Relaxed crystal structures

GaIr2O6 (P42/mnm), relaxed in r2SCAN:
{"group": "P4_2/mnm", "cell": {"a": 4.482, "c": 9.313}, "sites": [["Ga", "2a", 0, 0, 0], ["Ir", "4e", 0, 0, 0.3316], ["O", "4f", 0.3084, 0.3084, 0], ["O", "8j", 0.3059, 0.3059, 0.3343]]}

LiIr2O6 (P42/mnm), relaxed in r2SCAN:
{"group": "P4_2/mnm", "cell": {"a": 4.537, "c": 9.009}, "sites": [["Li", "2a", 0, 0, 0], ["Ir", "4e", 0, 0, 0.3299], ["O", "4f", 0.3151, 0.3151, 0], ["O", "8j", 0.296, 0.296, 0.3283]]}

Ga2IrO6 (Pnnm), relaxed in r2SCAN:
{"group": "Pnnm", "cell": {"a": 4.509, "b": 5.14, "c": 8.326}, "sites": [["Ga", "4e", 0, 0, 0.1891], ["Ir", "2c", 0, 0.5, 0], ["O", "4g", 0.2026, 0.1684, 0], ["O", "8h", 0.231, 0.666, 0.1639]]}

Ga2IrO6 (P42/mnm), relaxed in r2SCAN:
{"group": "P4_2/mnm", "cell": {"a": 4.485, "c": 9.149}, "sites": [["Ir", "2a", 0, 0, 0], ["Ga", "4e", 0, 0, 0.3318], ["O", "4f", 0.2959, 0.2959, 0], ["O", "8j", 0.3052, 0.3052, 0.3359]]}

ScIr2O6 (P42/mnm), relaxed in r2SCAN:
{"group": "P4_2/mnm", "cell": {"a": 4.612, "c": 9.37}, "sites": [["Sc", "2a", 0, 0, 0], ["Ir", "4e", 0, 0, 0.3309], ["O", "4f", 0.3166, 0.3166, 0], ["O", "8j", 0.2985, 0.2985, 0.3298]]}
